Relaxed structures from a DFT study of these cases:
- N on O's site with added H near the interface of amorphous Al2O3 on amorphous InGaZn4O7
- N on O's site near the interface of amorphous Al2O3 on amorphous InGaZn4O7

They can include metastable forms and reference structures, such as a clean host or a free molecule. Learned potentials proposed many of the starting structures, and made any amorphous part.

A periodic cell (Al52Ga11HIn11NO154Zn44, charge +3, net moment 1 μB), relaxed in r2SCAN:
274
Lattice="11 0 0 0 11 0 0 0 25.5228" pbc="T T T"
O 2.169 0.304 0.022
Al 3.614 1.331 0.054
Zn 3.581 4.385 0.053
Zn 0.548 1.33 0.177
O 5.579 3.97 0.157
Al 10.641 4.595 0.339
Zn 2.295 6.892 0.268
O 8.525 7.648 0.273
Zn 10.526 7.902 0.438
Zn 5.054 8.617 0.353
Ga 6.65 0.491 0.499
In 7.352 5.713 0.519
O 6.992 9.712 0.575
O 3.178 8.793 0.773
Zn 8.625 2.322 1.379
O 2.971 5.59 1.442
O 5.986 7.166 1.417
O 3.982 1.851 1.712
O 10.428 1.579 1.832
O 7.771 4.056 2.021
O 6.9 1.385 2.104
O 0.808 7.598 2.124
In 7.718 8.475 2.117
O 10.776 4.523 2.158
In 5.708 3.183 2.275
Zn 4.434 6.505 2.392
Zn 1.344 5.729 2.589
Zn 2.338 8.865 2.596
Zn 10.754 10.914 2.786
O 9.545 9.412 2.931
Ga 3.061 0.928 3.05
O 1.69 10.652 3.066
Zn 0.353 2.761 3.158
O 8.458 6.827 3.217
O 4.834 4.833 3.311
In 9.021 4.733 3.601
Zn 10.532 7.764 3.607
O 3.774 7.904 3.619
O 6.957 9.645 3.668
Zn 6.35 0.625 3.834
O 2.171 2.412 3.798
O 4.428 10.976 3.837
O 5.537 2.469 4.396
Zn 5.232 8.98 4.406
O 1.978 5.461 4.453
Ga 8.691 10.054 4.583
O 10.243 3.31 4.728
In 3.411 3.831 4.667
O 10.324 0.16 4.816
Zn 5.691 5.722 4.815
O 0.953 8.364 4.921
O 10.052 6.235 5.082
Ga 8.1 6.96 5.095
Zn 2.635 7.299 5.112
O 7.549 4.989 5.152
Zn 1.067 10.317 5.249
O 7.733 0.463 5.393
O 6.299 7.395 5.466
Zn 4.364 0.588 5.69
O 8.915 8.571 5.689
In 0.424 4.804 5.777
Zn 9.489 1.587 5.923
O 4.679 4.609 6.098
O 2.514 0.28 6.182
In 6.505 3.267 6.15
O 5.096 9.776 6.198
O 1.892 3.576 6.67
In 10.748 7.922 6.657
O 3.378 7.738 6.866
Zn 6.682 10.787 6.904
Zn 1.568 1.662 7.026
O 5.475 1.471 7.07
O 8.248 2.512 7.147
Zn 5.455 8.168 7.243
O 0.839 9.52 7.43
Zn 2.887 9.627 7.384
O 0.702 6.131 7.482
O 10.746 1.53 7.592
H 8.379 6.761 7.571
Zn 4.704 5.12 7.947
N 9.127 7.291 8.03
O 6.262 4.013 8.255
Zn 2.41 6.837 8.258
O 6.686 9.552 8.407
Zn 9.762 2.936 8.544
Ga 1.996 3.884 8.526
O 5.662 6.736 8.549
Zn 4.254 1.23 8.565
Zn 0.116 10.852 8.612
Zn 7.029 2.29 8.73
O 2.608 2.177 8.933
O 3.87 10.346 8.921
Zn 10.34 5.802 9.001
O 3.178 5.135 9.144
Zn 7.139 5.474 9.24
O 8.848 4.577 9.313
O 0.423 4.056 9.451
In 8.259 8.66 9.476
O 9.603 10.231 9.699
O 5.747 1.39 9.933
O 2.464 7.726 9.916
O 8.6 2.1 10.055
Zn 5.673 10.283 10.062
O 1.194 0.016 10.259
O 10.529 7.091 10.422
Zn 5.447 7.326 10.392
O 7.481 7.014 10.559
In 2.856 9.66 10.684
Ga 8.642 0.434 10.817
In 2.171 1.743 10.995
Ga 8.481 3.678 11.145
Ga 1.183 7.285 11.134
O 6.648 3.985 11.248
Zn 3.5 5.135 11.191
O 7.343 10.183 11.16
O 4.794 8.909 11.252
Ga 5.478 2.51 11.356
Zn 0.445 4.433 11.431
Zn 10.845 10.043 11.439
O 3.789 3.234 11.608
O 3.513 0.357 11.796
Zn 9.026 6.92 11.796
O 9.63 4.924 11.893
O 4.941 6.175 11.948
O 1.771 5.769 12.098
O 1.242 8.864 12.072
O 9.778 0.441 12.239
O 0.761 2.683 12.203
Zn 6.488 5.336 12.746
O 9.422 8.641 12.677
O 8.442 2.627 12.847
O 5.703 1.583 13.041
Zn 4.737 7.889 12.98
Zn 7.775 9.606 13.011
Ga 10.191 2.022 13.179
Al 4.164 0.552 13.393
O 7.989 6.221 13.654
Zn 0.041 8.576 13.707
Zn 4.296 3.334 13.865
Zn 9.669 5.305 13.862
O 3.031 7.559 13.881
Al 2.06 6.083 14.015
Ga 7.111 2.375 14.089
O 6.34 8.377 14.06
Zn 1.611 2.618 14.166
O 3.283 1.708 14.284
O 6.167 4.034 14.273
O 2.741 4.437 14.275
O 0.271 6.654 14.287
O 4.228 10.01 14.32
O 10.479 3.7 14.396
O 0.208 1.24 14.45
O 7.206 10.684 14.557
O 1.242 9.628 14.842
Al 2.867 8.95 14.946
Al 7.482 7.332 14.954
Al 5.785 9.81 15.239
Al 0.329 10.961 15.573
O 7.819 1.9 15.741
O 4.444 5.804 15.934
O 8.878 7.737 15.944
O 9.677 10.338 15.905
Al 8.129 0.182 15.959
Al 5.907 4.67 16.017
O 1.958 6.021 16.017
Al 10.751 3.714 16.107
O 6.526 6.409 16.15
Al 0.312 6.668 16.11
O 4.581 3.305 16.155
Al 2.939 4.35 16.155
O 1.483 3.208 16.25
O 5.338 0.202 16.523
O 10.217 5.388 16.618
O 3.164 8.431 16.597
O 6.348 8.929 16.677
O 7.474 4.216 16.891
O 0.301 8.183 17.046
Al 9.666 8.908 16.974
O 0.828 0.502 17.093
Al 4.819 1.808 17.084
O 9.829 2.865 17.266
Al 3.46 6.532 17.372
Al 1.579 1.949 17.546
Al 7.956 2.539 17.511
Al 8.677 5.328 17.582
O 7.731 0.053 17.705
Al 6.375 7.499 17.806
Al 1.888 8.678 17.841
O 3.265 1.524 17.902
O 3.102 4.736 17.893
Al 6.076 10.282 17.965
O 6.159 2.405 18.154
O 4.97 6.596 18.421
O 7.764 6.573 18.448
O 2.353 7.187 18.601
O 9.447 9.441 18.654
O 2.219 10.05 18.848
O 1.084 2.94 18.911
O 8.749 1.919 19.111
Al 10.188 3.052 19.137
O 9.185 4.579 19.137
O 5.971 8.847 19.063
Al 8.927 0.153 19.243
O 5.092 0.171 19.306
Al 3.326 0.366 19.258
Al 2.502 4.192 19.455
Al 5.724 3.103 19.707
O 6.428 4.711 20.025
O 3.916 3.095 20.063
O 1.113 5.272 20.058
Al 8.134 5.625 20.144
Al 5.15 5.942 20.054
O 0.692 8.413 20.128
Al 9.963 8.533 20.063
O 10.66 0.25 20.258
Al 1.982 6.955 20.319
O 9.212 7.05 20.425
Al 1.171 10.146 20.422
Al 5.007 8.657 20.547
O 3.537 5.57 20.611
O 7.745 10.797 20.559
O 2.431 0.444 20.795
Al 6.099 0.352 20.869
O 10.534 2.999 20.961
O 3.274 8.339 20.952
O 5.876 2.077 21.134
O 5.832 7.168 21.156
Al 0.574 4.335 21.425
O 5.267 9.989 21.648
Al 10.741 1.399 21.694
O 9.512 9.188 21.666
Al 4.198 2.623 21.817
O 8.387 5.529 21.999
O 2.189 3.739 22.057
O 1.8 6.627 22.125
Al 9 7.286 22.177
Al 8.379 10.464 22.243
O 0.936 10.068 22.357
O 9.231 1.093 22.542
Al 3.264 5.337 22.495
Al 2.339 0.316 22.59
Al 2.936 8.079 22.726
O 3.946 1.149 22.78
O 4.678 4.072 22.775
O 6.816 0.32 22.983
O 1.056 1.606 22.98
O 10.793 4.789 22.97
Al 5.935 7.236 23.038
O 7.616 7.906 23.023
O 4.176 6.842 23.131
Al 8.961 4.557 23.313
O 10.403 7.475 23.273
O 7.543 3.364 23.362
Al 10.592 9.298 23.37
Al 5.052 10.566 23.382
Al 7.888 1.649 23.537
O 3.239 9.845 23.494
Al 0.787 6.349 23.643
Al 1.643 3.266 23.797
Al 6.016 4.186 23.912
O 8.933 9.908 23.924
O 2.282 5.099 24.097
O 6.476 5.859 24.101
O 5.74 8.858 24.089
O 1.902 7.868 24.203
Al 7.689 8.834 24.578
O 3.032 2.738 24.785
Al 2.099 9.558 25.013
O 5.046 0.403 25.091
O 0.396 3.177 25.141
O 9.036 4.738 25.101
O 0.274 9.534 25.091
O 8.01 1.477 25.264
O 0.334 6.147 25.43

A periodic cell (Al52Ga11HIn11NO154Zn44, charge +4), relaxed in r2SCAN:
274
Lattice="11 0 0 0 11 0 0 0 25.5228" pbc="T T T"
O 2.173 0.298 0.053
Al 3.617 1.324 0.064
Zn 3.592 4.354 0.08
Zn 0.555 1.339 0.173
O 5.581 3.966 0.165
Zn 2.375 6.831 0.172
Al 10.646 4.603 0.338
O 8.534 7.659 0.28
Zn 5.063 8.625 0.354
Ga 6.658 0.5 0.492
In 7.362 5.734 0.527
Zn 10.546 7.903 0.454
O 6.999 9.72 0.574
O 3.182 8.772 0.765
Zn 8.628 2.336 1.371
O 2.979 5.595 1.446
O 5.984 7.179 1.43
O 3.985 1.855 1.721
O 10.434 1.591 1.83
O 7.774 4.07 2.023
O 6.906 1.391 2.098
In 7.718 8.493 2.118
O 10.776 4.533 2.159
O 0.775 7.623 2.153
In 5.721 3.193 2.275
Zn 4.433 6.515 2.404
Zn 1.334 5.763 2.565
Zn 2.329 8.856 2.568
Zn 10.756 10.923 2.764
O 9.541 9.434 2.935
Ga 3.055 0.94 3.056
O 1.692 10.649 3.084
Zn 0.345 2.78 3.159
O 8.421 6.843 3.22
O 4.819 4.829 3.319
In 9.014 4.754 3.603
Zn 10.518 7.779 3.639
O 3.764 7.92 3.626
O 6.946 9.69 3.666
Zn 6.348 0.648 3.837
O 2.163 2.418 3.807
O 4.425 0.006 3.869
O 5.605 2.474 4.384
O 1.964 5.492 4.444
Zn 5.231 8.988 4.404
Ga 8.693 10.075 4.574
O 10.231 3.32 4.737
In 3.372 3.863 4.672
O 10.325 0.184 4.813
Zn 5.683 5.723 4.815
O 0.931 8.382 4.966
O 10.037 6.247 5.061
Ga 8.082 6.98 5.096
Zn 2.617 7.327 5.12
O 7.541 5.008 5.167
Zn 1.079 10.331 5.207
O 7.739 0.486 5.406
O 6.273 7.409 5.454
Zn 4.346 0.575 5.728
O 8.897 8.595 5.665
In 0.414 4.831 5.769
Zn 9.489 1.6 5.911
In 6.51 3.28 6.149
O 4.672 4.601 6.097
O 2.495 0.267 6.202
O 5.119 9.782 6.2
O 1.879 3.579 6.65
In 10.708 7.95 6.694
O 3.377 7.767 6.881
Zn 6.689 10.792 6.91
Zn 1.552 1.667 7.023
O 5.47 1.474 7.086
O 8.254 2.508 7.149
Zn 5.433 8.168 7.243
Zn 2.83 9.631 7.433
O 0.732 6.143 7.465
H 8.435 6.754 7.516
O 0.827 9.519 7.489
O 10.728 1.532 7.597
Zn 4.685 5.108 7.952
N 9.178 7.213 8.049
O 6.256 4.012 8.254
Zn 2.404 6.84 8.265
O 6.675 9.551 8.413
Zn 9.742 2.933 8.545
Ga 1.977 3.894 8.507
O 5.659 6.734 8.542
Zn 4.234 1.251 8.586
Zn 0.093 10.867 8.632
Zn 6.998 2.281 8.738
O 2.557 2.169 8.915
O 3.857 10.355 8.941
Zn 10.293 5.814 8.967
O 3.161 5.131 9.143
Zn 7.135 5.481 9.218
O 8.813 4.545 9.306
O 0.369 4.09 9.389
In 8.277 8.61 9.405
O 9.58 10.21 9.691
O 2.47 7.731 9.923
O 5.724 1.38 9.951
O 8.572 2.079 10.042
Zn 5.669 10.272 10.065
O 1.173 10.998 10.284
Zn 5.437 7.315 10.389
O 7.479 7.001 10.542
O 10.541 7.051 10.456
In 2.853 9.651 10.716
Ga 8.616 0.413 10.801
In 2.168 1.736 11.005
Ga 1.197 7.271 11.148
Ga 8.449 3.645 11.152
Zn 3.496 5.109 11.227
O 7.316 10.177 11.163
O 6.623 3.968 11.265
O 4.8 8.899 11.258
Ga 5.444 2.504 11.381
Zn 0.428 4.442 11.392
Zn 10.816 10.012 11.448
O 3.747 3.204 11.541
O 3.511 0.344 11.812
Zn 9.028 6.909 11.789
O 9.611 4.889 11.866
O 4.947 6.173 11.941
O 1.767 5.748 12.086
O 1.241 8.862 12.078
O 9.765 0.437 12.213
O 0.726 2.69 12.155
O 9.442 8.685 12.607
O 8.432 2.605 12.85
Zn 6.495 5.343 12.753
Zn 4.762 7.869 13.002
Zn 7.759 9.598 13.001
O 5.666 1.618 13.09
Ga 10.193 2.014 13.159
Al 4.152 0.533 13.415
O 8.041 6.252 13.595
Zn 0.029 8.575 13.715
Zn 9.681 5.259 13.828
O 3.033 7.524 13.875
Zn 4.324 3.284 14.025
Al 2.026 6.06 14.03
Ga 7.111 2.411 14.113
O 6.388 8.355 14.063
Zn 1.595 2.663 14.157
O 2.717 4.403 14.232
O 0.225 6.653 14.21
O 3.235 1.671 14.296
O 6.188 4.08 14.295
O 4.248 9.974 14.32
O 0.265 1.201 14.371
O 10.485 3.66 14.399
O 7.223 10.679 14.553
Al 2.882 8.91 14.95
O 1.258 9.603 14.856
Al 7.582 7.328 14.961
Al 5.817 9.786 15.24
Al 0.37 10.972 15.547
O 7.817 1.904 15.745
O 9.072 7.785 15.825
O 9.711 10.394 15.918
Al 8.14 0.191 15.955
Al 5.903 4.765 16.039
O 4.333 5.674 15.998
O 1.824 6.005 15.973
Al 0.18 6.708 16.049
O 4.589 3.249 16.132
Al 10.75 3.736 16.12
Al 2.941 4.417 16.13
O 1.484 3.23 16.249
O 6.725 6.403 16.162
O 5.34 0.162 16.528
O 10.126 5.387 16.571
O 3.195 8.388 16.596
O 6.45 8.925 16.668
O 7.414 4.171 16.957
Al 9.719 8.951 16.967
O 0.855 0.542 17.072
Al 4.829 1.778 17.086
O 0.326 8.187 17.06
O 9.839 2.847 17.265
Al 3.492 6.518 17.379
Al 1.609 1.994 17.548
Al 7.944 2.512 17.529
Al 8.608 5.323 17.568
O 7.744 0.074 17.706
Al 6.411 7.463 17.761
Al 1.908 8.644 17.833
O 3.276 1.52 17.914
O 3.045 4.728 17.91
Al 6.1 10.264 17.965
O 6.149 2.358 18.179
O 5.014 6.542 18.4
O 7.785 6.588 18.497
O 2.403 7.182 18.619
O 9.454 9.443 18.652
O 2.2 10.055 18.807
O 1.089 2.943 18.93
O 5.938 8.816 19.03
O 8.756 1.921 19.125
Al 10.189 3.061 19.137
O 9.186 4.578 19.119
Al 8.935 0.155 19.25
Al 3.334 0.347 19.25
O 5.098 0.144 19.312
Al 2.501 4.19 19.494
Al 5.733 3.1 19.713
O 6.443 4.701 20.038
O 3.925 3.1 20.08
O 1.114 5.285 20.067
Al 8.158 5.618 20.149
Al 5.172 5.935 20.059
O 0.704 8.412 20.118
Al 9.973 8.521 20.054
O 10.665 0.255 20.256
Al 1.985 6.957 20.324
O 9.263 7.024 20.438
Al 1.166 10.145 20.415
Al 5.009 8.656 20.54
O 3.551 5.573 20.619
O 7.745 10.788 20.554
O 2.442 0.417 20.784
Al 6.103 0.346 20.872
O 3.273 8.35 20.949
O 10.53 3.014 20.966
O 5.889 2.072 21.139
O 5.831 7.173 21.16
Al 0.56 4.355 21.433
Al 10.742 1.41 21.69
O 9.513 9.184 21.654
O 5.273 9.982 21.651
Al 4.231 2.619 21.826
O 8.378 5.537 22.008
O 2.175 3.765 22.066
O 1.803 6.633 22.13
Al 9.004 7.294 22.179
Al 8.385 10.463 22.238
O 0.941 10.061 22.353
O 9.232 1.096 22.533
Al 3.268 5.344 22.499
Al 2.345 0.312 22.58
Al 2.933 8.095 22.72
O 3.952 1.147 22.775
O 4.68 4.074 22.786
O 6.82 0.319 22.982
O 1.065 1.605 22.971
O 10.785 4.81 22.978
Al 5.938 7.246 23.042
O 7.62 7.912 23.026
O 4.173 6.859 23.136
Al 8.955 4.567 23.321
O 10.399 7.486 23.282
O 7.544 3.371 23.369
Al 10.598 9.304 23.373
Al 5.058 10.566 23.384
Al 7.891 1.653 23.531
O 3.24 9.852 23.499
Al 0.772 6.359 23.64
Al 1.65 3.264 23.796
Al 6.02 4.194 23.923
O 8.941 9.914 23.919
O 2.3 5.113 24.115
O 6.469 5.869 24.115
O 5.745 8.864 24.092
O 1.894 7.881 24.195
Al 7.699 8.841 24.579
O 3.03 2.728 24.788
Al 2.102 9.559 25.021
O 5.05 0.405 25.094
O 0.399 3.184 25.134
O 9.038 4.749 25.108
O 0.278 9.539 25.095
O 8.02 1.481 25.259
O 0.352 6.153 25.437

A periodic cell (Al52Ga11HIn11NO154Zn44, charge +2), relaxed in r2SCAN:
274
Lattice="11 0 0 0 11 0 0 0 25.5228" pbc="T T T"
O 2.198 0.311 0.042
Al 3.635 1.349 0.047
Zn 3.594 4.361 0.064
Zn 0.567 1.328 0.158
O 5.542 3.891 0.171
Zn 2.38 6.872 0.231
O 8.588 7.763 0.188
Al 10.696 4.591 0.359
Zn 5.099 8.649 0.371
Ga 6.666 0.509 0.494
Zn 10.557 7.912 0.46
O 7.017 9.738 0.584
In 7.575 5.838 0.666
O 3.212 8.8 0.772
Zn 8.644 2.322 1.396
O 6.016 7.223 1.435
O 3.025 5.596 1.453
O 3.978 1.893 1.703
O 10.449 1.577 1.814
O 6.891 1.375 2.108
O 7.788 3.981 2.078
O 0.826 7.629 2.139
In 7.75 8.467 2.119
O 10.857 4.489 2.16
In 5.736 3.205 2.251
Zn 4.488 6.523 2.392
Zn 1.357 5.753 2.544
O 8.627 6.609 2.609
Zn 2.365 8.863 2.58
Zn 10.736 10.899 2.71
O 9.545 9.402 2.923
Ga 3.061 0.963 3.021
O 1.69 10.671 3.027
Zn 0.347 2.782 3.158
O 4.943 4.888 3.347
In 8.97 4.816 3.64
Zn 10.473 7.718 3.578
O 3.816 7.921 3.622
O 6.962 9.644 3.658
Zn 6.312 0.627 3.809
O 2.177 2.429 3.813
O 4.406 10.984 3.81
O 5.481 2.485 4.388
O 2.011 5.481 4.415
Zn 5.259 8.991 4.409
Ga 8.678 10.085 4.549
In 3.464 3.862 4.624
O 10.219 3.343 4.739
O 10.317 0.201 4.758
Zn 5.808 5.76 4.858
O 0.973 8.415 4.883
O 10 6.272 4.992
Zn 2.639 7.315 5.08
Zn 1.112 10.375 5.053
O 7.7 0.496 5.359
O 7.626 4.981 5.368
O 6.424 7.397 5.579
O 9.012 8.641 5.631
Zn 4.32 0.584 5.669
In 0.443 4.847 5.703
Zn 9.469 1.605 5.877
Ga 8.215 6.886 5.898
O 4.695 4.633 6.105
O 2.47 0.251 6.152
In 6.437 3.226 6.165
O 5.093 9.798 6.184
O 1.852 3.577 6.646
In 10.836 8.034 6.635
O 3.369 7.756 6.822
Zn 6.654 10.833 6.891
Zn 1.544 1.664 6.965
O 5.397 1.49 7.072
O 8.186 2.417 7.165
Zn 5.409 8.167 7.213
H 8.603 4.579 7.424
O 0.785 6.191 7.356
Zn 2.899 9.634 7.371
O 10.727 1.466 7.558
O 0.922 9.459 7.606
N 9.041 7.184 7.667
Zn 4.682 5.105 7.973
Zn 2.467 6.848 8.237
O 6.285 4.06 8.293
O 8.933 4.659 8.337
O 6.716 9.641 8.418
Ga 1.952 3.869 8.498
O 5.569 6.77 8.538
Zn 4.197 1.228 8.587
Zn 9.83 2.84 8.562
Zn 0.122 10.846 8.625
Zn 6.964 2.311 8.77
Zn 10.375 5.921 8.76
O 2.513 2.142 8.9
O 3.875 10.33 8.936
O 3.127 5.108 9.135
Zn 7.194 5.604 9.056
In 8.335 8.568 9.138
O 0.319 4.087 9.347
O 9.529 10.207 9.639
O 5.687 1.406 9.94
O 2.465 7.69 9.919
O 8.596 2.189 10.06
Zn 5.684 10.264 10.067
O 10.482 7.027 10.327
O 1.175 10.979 10.273
O 7.531 7.028 10.379
Zn 5.449 7.318 10.379
In 2.847 9.624 10.69
Ga 8.6 0.425 10.755
In 2.128 1.711 11.001
Ga 1.136 7.247 11.082
Zn 3.459 5.107 11.225
O 6.553 3.893 11.349
Zn 0.353 4.414 11.324
O 4.796 8.889 11.264
O 7.224 10.386 11.273
Ga 5.346 2.447 11.412
Ga 8.312 3.459 11.427
Zn 10.782 9.995 11.396
O 3.673 3.188 11.504
O 9.474 4.832 11.671
Zn 8.963 6.963 11.722
O 3.489 0.329 11.815
O 4.935 6.163 11.923
O 1.685 5.723 12.039
O 1.19 8.821 12.024
O 9.806 0.49 12.114
O 0.698 2.699 12.145
O 9.393 8.702 12.571
Zn 6.422 5.32 12.8
O 8.399 2.498 13.008
Zn 4.739 7.864 12.999
Zn 7.725 9.633 12.997
O 5.606 1.6 13.134
Ga 10.211 1.977 13.172
Al 4.096 0.504 13.435
O 8.022 6.247 13.539
Zn 9.67 5.271 13.721
Zn 10.993 8.593 13.665
O 2.992 7.511 13.839
Al 1.971 6.05 13.996
Zn 1.591 2.68 14.146
Zn 4.298 3.249 14.111
O 0.161 6.661 14.128
O 6.385 8.349 14.069
Ga 7.019 2.349 14.216
O 2.721 4.413 14.201
O 3.191 1.639 14.32
O 10.468 3.693 14.35
O 6.183 4.066 14.328
O 4.227 9.947 14.332
O 0.255 1.202 14.394
O 7.205 10.688 14.586
O 1.231 9.586 14.831
Al 7.598 7.314 14.943
Al 2.851 8.874 14.943
Al 5.8 9.772 15.255
Al 0.371 10.966 15.559
O 7.78 1.881 15.819
O 9.116 7.795 15.784
O 1.722 5.982 15.891
O 9.704 10.402 15.941
Al 8.122 0.171 16.003
O 4.311 5.7 15.99
Al 0.094 6.734 15.982
Al 10.732 3.767 16.085
Al 2.9 4.478 16.123
Al 5.878 4.784 16.066
O 1.468 3.248 16.225
O 4.607 3.248 16.158
O 6.793 6.388 16.175
O 5.332 0.155 16.548
O 10.066 5.401 16.53
O 3.184 8.37 16.587
O 6.434 8.911 16.679
O 7.378 4.166 16.989
Al 9.732 8.951 16.973
O 0.887 0.533 17.06
Al 4.839 1.783 17.117
O 0.33 8.173 17.057
O 9.839 2.868 17.24
Al 3.552 6.501 17.432
Al 1.613 1.998 17.516
Al 8.565 5.342 17.548
Al 7.948 2.54 17.558
O 7.738 0.014 17.744
Al 6.44 7.456 17.778
Al 1.915 8.628 17.837
O 3.279 1.531 17.927
O 3.029 4.747 17.901
Al 6.086 10.247 17.986
O 6.162 2.335 18.218
O 5.067 6.509 18.419
O 7.813 6.61 18.532
O 2.449 7.191 18.638
O 9.479 9.426 18.663
O 2.214 10.035 18.818
O 1.095 2.944 18.907
O 5.948 8.803 19.05
O 8.788 1.907 19.11
Al 10.208 3.069 19.109
O 9.185 4.574 19.096
Al 3.327 0.338 19.243
O 5.089 0.133 19.322
Al 8.945 0.142 19.252
Al 2.503 4.186 19.467
Al 5.743 3.108 19.73
O 3.939 3.124 20.093
O 6.475 4.698 20.062
O 1.144 5.288 20.075
Al 5.209 5.934 20.092
O 0.733 8.404 20.13
Al 10.004 8.502 20.062
Al 8.195 5.622 20.157
O 10.677 0.252 20.259
Al 2.032 6.955 20.342
Al 1.183 10.14 20.417
O 9.333 6.995 20.466
O 3.581 5.593 20.64
Al 5.036 8.653 20.57
O 7.75 10.8 20.557
O 2.446 0.422 20.783
Al 6.104 0.355 20.867
O 10.553 3.028 20.946
O 3.304 8.349 20.977
O 5.897 2.078 21.153
O 5.861 7.172 21.192
Al 0.584 4.362 21.436
O 9.525 9.187 21.644
Al 10.751 1.425 21.674
O 5.296 9.993 21.662
Al 4.244 2.646 21.849
O 8.384 5.549 22.034
O 2.204 3.765 22.07
O 1.835 6.637 22.147
Al 9.029 7.301 22.193
Al 8.406 10.483 22.228
O 0.958 10.063 22.355
O 9.236 1.129 22.516
Al 3.298 5.35 22.518
Al 2.357 0.318 22.577
Al 2.969 8.09 22.745
O 3.96 1.156 22.773
O 4.723 4.097 22.818
O 6.839 0.33 22.998
O 1.07 1.61 22.956
O 10.804 4.813 22.98
O 7.639 7.942 23.016
Al 5.977 7.236 23.091
O 4.21 6.853 23.172
O 10.431 7.497 23.288
O 7.565 3.388 23.404
Al 8.968 4.585 23.352
Al 10.622 9.316 23.38
Al 5.077 10.575 23.389
Al 7.907 1.667 23.543
O 3.26 9.858 23.501
Al 0.806 6.365 23.658
Al 1.652 3.269 23.787
O 8.973 9.956 23.898
Al 6.054 4.228 23.996
O 2.308 5.113 24.117
O 5.765 8.883 24.097
O 6.535 5.894 24.223
O 1.923 7.884 24.215
Al 7.72 8.892 24.562
O 3.028 2.733 24.765
Al 2.127 9.57 25.024
O 5.061 0.418 25.091
O 0.409 3.172 25.121
O 9.086 4.745 25.14
O 0.304 9.562 25.099
O 8.04 1.482 25.271
O 0.376 6.154 25.449
